Relaxed structures from a DFT study of Al(CH3)Cl adsorbed on Ru(0001)

They can include metastable forms and reference structures, such as a clean host or a free molecule. Learned potentials proposed many of the starting structures, and made any amorphous part.

A slab (AlCClH3Ru64), relaxed in rev-vdW-DF2 with the first 32 atoms held:
70
Lattice="10.8425 0 0 -5.4212 9.3898 0 0 0 25" pbc="T T F"
Ru 0 1.565 6
Ru 2.711 1.565 6
Ru 5.421 1.565 6
Ru 8.132 1.565 6
Ru -1.355 3.912 6
Ru 1.355 3.912 6
Ru 4.066 3.912 6
Ru 6.777 3.912 6
Ru -2.711 6.26 6
Ru 0 6.26 6
Ru 2.711 6.26 6
Ru 5.421 6.26 6
Ru -4.066 8.607 6
Ru -1.355 8.607 6
Ru 1.355 8.607 6
Ru 4.066 8.607 6
Ru 1.355 0.783 8.138
Ru 4.066 0.783 8.138
Ru 6.777 0.783 8.138
Ru 9.487 0.783 8.138
Ru 0 3.13 8.138
Ru 2.711 3.13 8.138
Ru 5.421 3.13 8.138
Ru 8.132 3.13 8.138
Ru -1.355 5.477 8.138
Ru 1.355 5.477 8.138
Ru 4.066 5.477 8.138
Ru 6.777 5.477 8.138
Ru -2.711 7.825 8.138
Ru 0 7.825 8.138
Ru 2.711 7.825 8.138
Ru 5.421 7.825 8.138
Ru -2.702 6.262 10.25
Ru 2.715 6.258 10.249
Ru 0.006 1.56 10.268
Ru 2.713 1.559 10.276
Ru 5.428 1.554 10.273
Ru 8.143 1.557 10.277
Ru -1.348 3.911 10.268
Ru 1.36 3.91 10.267
Ru 4.077 3.907 10.255
Ru 6.776 3.907 10.252
Ru 0.007 6.257 10.272
Ru 5.427 6.251 10.278
Ru -4.057 8.603 10.273
Ru -1.347 8.605 10.275
Ru 1.359 8.606 10.278
Ru 4.069 8.604 10.273
Ru 1.382 0.802 12.328
Ru 4.065 0.783 12.334
Ru 6.784 0.783 12.334
Ru 9.467 0.8 12.328
Ru 0.001 3.131 12.33
Ru 2.717 3.142 12.331
Ru 5.425 3.13 12.335
Ru 8.13 3.142 12.331
Ru -1.364 5.474 12.334
Ru 1.37 5.476 12.333
Ru 4.022 5.452 12.346
Ru 6.829 5.454 12.342
Ru -2.684 7.821 12.329
Ru 0.001 7.817 12.334
Ru 2.691 7.82 12.329
Ru 5.422 7.847 12.377
Al 5.439 5.851 14.461
Cl 5.412 8.157 14.826
H 5.462 3.95 16.174
C 5.445 5.047 16.245
H 4.547 5.35 16.805
H 6.33 5.377 16.811

A slab (AlCClH3Ru64), relaxed in rev-vdW-DF2 with the first 32 atoms held:
70
Lattice="10.8425 0 0 -5.4212 9.3898 0 0 0 25" pbc="T T F"
Ru 0 1.565 6
Ru 2.711 1.565 6
Ru 5.421 1.565 6
Ru 8.132 1.565 6
Ru -1.355 3.912 6
Ru 1.355 3.912 6
Ru 4.066 3.912 6
Ru 6.777 3.912 6
Ru -2.711 6.26 6
Ru 0 6.26 6
Ru 2.711 6.26 6
Ru 5.421 6.26 6
Ru -4.066 8.607 6
Ru -1.355 8.607 6
Ru 1.355 8.607 6
Ru 4.066 8.607 6
Ru 1.355 0.783 8.138
Ru 4.066 0.783 8.138
Ru 6.777 0.783 8.138
Ru 9.487 0.783 8.138
Ru 0 3.13 8.138
Ru 2.711 3.13 8.138
Ru 5.421 3.13 8.138
Ru 8.132 3.13 8.138
Ru -1.355 5.477 8.138
Ru 1.355 5.477 8.138
Ru 4.066 5.477 8.138
Ru 6.777 5.477 8.138
Ru -2.711 7.825 8.138
Ru 0 7.825 8.138
Ru 2.711 7.825 8.138
Ru 5.421 7.825 8.138
Ru 8.139 1.563 10.248
Ru 1.36 3.9 10.25
Ru -1.357 8.607 10.248
Ru 0.01 1.555 10.277
Ru 2.716 1.558 10.277
Ru 5.424 1.559 10.274
Ru -1.354 3.914 10.275
Ru 4.072 3.904 10.27
Ru 6.784 3.915 10.274
Ru -2.707 6.259 10.268
Ru 0.004 6.258 10.268
Ru 2.714 6.261 10.26
Ru 5.432 6.258 10.274
Ru -4.058 8.605 10.275
Ru 1.356 8.605 10.268
Ru 4.082 8.607 10.259
Ru 1.374 0.778 12.332
Ru 4.064 0.776 12.329
Ru 2.716 3.134 12.329
Ru 5.39 3.145 12.321
Ru 0.034 3.151 12.32
Ru 1.365 5.439 12.342
Ru -1.343 5.497 12.338
Ru 4.066 5.482 12.334
Ru 6.778 5.488 12.33
Ru -2.71 7.818 12.338
Ru -0.031 7.835 12.345
Ru 2.735 7.795 12.337
Ru 5.427 7.811 12.33
Ru 6.781 0.778 12.36
Ru 9.489 0.773 12.354
Ru 8.133 3.139 12.351
Cl 8.161 1.608 14.275
Al 1.311 7.01 14.363
C 1.321 7.067 16.317
H 1.72 6.13 16.732
H 0.302 7.214 16.706
H 1.95 7.898 16.673

A slab (AlCClH3Ru64), relaxed in rev-vdW-DF2 with the first 32 atoms held:
70
Lattice="10.8425 0 0 -5.4212 9.3898 0 0 0 25" pbc="T T F"
Ru 0 1.565 6
Ru 2.711 1.565 6
Ru 5.421 1.565 6
Ru 8.132 1.565 6
Ru -1.355 3.912 6
Ru 1.355 3.912 6
Ru 4.066 3.912 6
Ru 6.777 3.912 6
Ru -2.711 6.26 6
Ru 0 6.26 6
Ru 2.711 6.26 6
Ru 5.421 6.26 6
Ru -4.066 8.607 6
Ru -1.355 8.607 6
Ru 1.355 8.607 6
Ru 4.066 8.607 6
Ru 1.355 0.783 8.138
Ru 4.066 0.783 8.138
Ru 6.777 0.783 8.138
Ru 9.487 0.783 8.138
Ru 0 3.13 8.138
Ru 2.711 3.13 8.138
Ru 5.421 3.13 8.138
Ru 8.132 3.13 8.138
Ru -1.355 5.477 8.138
Ru 1.355 5.477 8.138
Ru 4.066 5.477 8.138
Ru 6.777 5.477 8.138
Ru -2.711 7.825 8.138
Ru 0 7.825 8.138
Ru 2.711 7.825 8.138
Ru 5.421 7.825 8.138
Ru -0.002 1.554 10.248
Ru -2.712 6.254 10.248
Ru 2.72 1.561 10.267
Ru 5.423 1.56 10.267
Ru 8.146 1.558 10.268
Ru -1.347 3.913 10.288
Ru 1.365 3.915 10.258
Ru 4.07 3.915 10.273
Ru 6.782 3.917 10.269
Ru 0.012 6.257 10.258
Ru 2.725 6.26 10.281
Ru 5.425 6.255 10.276
Ru -4.06 8.602 10.268
Ru -1.346 8.606 10.266
Ru 1.362 8.598 10.274
Ru 4.07 8.601 10.274
Ru 1.356 0.787 12.329
Ru 4.034 0.761 12.325
Ru 6.779 0.775 12.34
Ru 9.527 0.761 12.332
Ru 0.057 3.085 12.339
Ru 2.696 3.129 12.327
Ru 5.42 3.132 12.344
Ru -1.363 5.541 12.343
Ru 1.355 5.471 12.342
Ru 4.062 5.482 12.334
Ru 6.785 5.52 12.335
Ru -2.705 7.82 12.329
Ru -0.007 7.809 12.328
Ru 2.718 7.814 12.333
Ru 5.426 7.826 12.333
Ru 8.121 3.122 12.389
Cl 6.734 2.326 14.278
Al -1.067 4.065 14.347
C -1.209 3.986 16.295
H -1.237 2.942 16.64
H -2.124 4.491 16.638
H -0.345 4.482 16.764

A slab (AlCClH3Ru64), relaxed in rev-vdW-DF2 with the first 32 atoms held:
70
Lattice="10.8425 0 0 -5.4212 9.3898 0 0 0 25" pbc="T T F"
Ru 0 1.565 6
Ru 2.711 1.565 6
Ru 5.421 1.565 6
Ru 8.132 1.565 6
Ru -1.355 3.912 6
Ru 1.355 3.912 6
Ru 4.066 3.912 6
Ru 6.777 3.912 6
Ru -2.711 6.26 6
Ru 0 6.26 6
Ru 2.711 6.26 6
Ru 5.421 6.26 6
Ru -4.066 8.607 6
Ru -1.355 8.607 6
Ru 1.355 8.607 6
Ru 4.066 8.607 6
Ru 1.355 0.783 8.138
Ru 4.066 0.783 8.138
Ru 6.777 0.783 8.138
Ru 9.487 0.783 8.138
Ru 0 3.13 8.138
Ru 2.711 3.13 8.138
Ru 5.421 3.13 8.138
Ru 8.132 3.13 8.138
Ru -1.355 5.477 8.138
Ru 1.355 5.477 8.138
Ru 4.066 5.477 8.138
Ru 6.777 5.477 8.138
Ru -2.711 7.825 8.138
Ru 0 7.825 8.138
Ru 2.711 7.825 8.138
Ru 5.421 7.825 8.138
Ru 0.003 1.563 10.273
Ru 2.712 1.559 10.254
Ru 5.434 1.558 10.252
Ru 8.143 1.562 10.277
Ru -1.347 3.905 10.277
Ru 1.363 3.912 10.277
Ru 4.075 3.909 10.268
Ru 6.784 3.908 10.268
Ru -2.698 6.252 10.252
Ru 0.001 6.257 10.27
Ru 2.717 6.256 10.261
Ru 5.429 6.255 10.268
Ru -4.06 8.609 10.253
Ru -1.353 8.606 10.279
Ru 1.359 8.608 10.269
Ru 4.07 8.601 10.277
Ru 1.357 0.782 12.335
Ru 4.076 0.845 12.343
Ru 6.788 0.805 12.332
Ru 9.492 0.775 12.333
Ru 0.009 3.13 12.333
Ru 2.723 3.119 12.331
Ru 5.421 3.118 12.332
Ru 8.132 3.13 12.333
Ru 1.36 5.441 12.321
Ru -1.368 5.457 12.332
Ru 4.067 5.476 12.327
Ru 6.787 5.484 12.332
Ru -2.759 7.785 12.342
Ru 2.744 7.839 12.321
Ru 5.438 7.82 12.331
Ru 0.045 7.8 12.425
Al -1.401 8.633 14.324
H 1.443 7.008 14.447
C 0.499 7.55 14.656
H -0.082 6.849 15.282
H 0.812 8.411 15.274
Cl -1.996 8.972 16.325

A slab (AlCClH3Ru64), relaxed in rev-vdW-DF2 with the first 32 atoms held:
70
Lattice="10.8425 0 0 -5.4212 9.3898 0 0 0 25" pbc="T T F"
Ru 0 1.565 6
Ru 2.711 1.565 6
Ru 5.421 1.565 6
Ru 8.132 1.565 6
Ru -1.355 3.912 6
Ru 1.355 3.912 6
Ru 4.066 3.912 6
Ru 6.777 3.912 6
Ru -2.711 6.26 6
Ru 0 6.26 6
Ru 2.711 6.26 6
Ru 5.421 6.26 6
Ru -4.066 8.607 6
Ru -1.355 8.607 6
Ru 1.355 8.607 6
Ru 4.066 8.607 6
Ru 1.355 0.783 8.138
Ru 4.066 0.783 8.138
Ru 6.777 0.783 8.138
Ru 9.487 0.783 8.138
Ru 0 3.13 8.138
Ru 2.711 3.13 8.138
Ru 5.421 3.13 8.138
Ru 8.132 3.13 8.138
Ru -1.355 5.477 8.138
Ru 1.355 5.477 8.138
Ru 4.066 5.477 8.138
Ru 6.777 5.477 8.138
Ru -2.711 7.825 8.138
Ru 0 7.825 8.138
Ru 2.711 7.825 8.138
Ru 5.421 7.825 8.138
Ru 0.018 1.552 10.247
Ru 2.73 6.251 10.247
Ru 2.708 1.564 10.277
Ru 5.436 1.557 10.261
Ru 8.135 1.562 10.267
Ru -1.354 3.912 10.257
Ru 1.355 3.912 10.265
Ru 4.065 3.915 10.277
Ru 6.789 3.914 10.271
Ru -2.71 6.26 10.284
Ru 0.001 6.259 10.256
Ru 5.435 6.253 10.277
Ru -4.053 8.599 10.277
Ru -1.35 8.595 10.271
Ru 1.36 8.606 10.267
Ru 4.076 8.601 10.265
Ru 1.326 0.762 12.337
Ru 4.061 0.788 12.349
Ru 6.816 0.76 12.32
Ru 9.49 0.782 12.325
Ru -0.047 3.078 12.335
Ru 5.414 3.131 12.349
Ru 8.156 3.129 12.328
Ru -1.346 5.472 12.345
Ru 1.377 5.545 12.335
Ru 4.069 5.513 12.337
Ru 6.789 5.477 12.335
Ru -2.704 7.814 12.335
Ru 0.013 7.804 12.328
Ru 2.713 7.823 12.325
Ru 5.425 7.823 12.332
Ru 2.769 3.096 12.423
C 4.098 2.327 14.055
H 4.206 1.221 14.332
H 5.109 2.786 14.333
Al 1.061 4.083 14.299
H 3.428 2.714 14.843
Cl 1.3 3.951 16.395
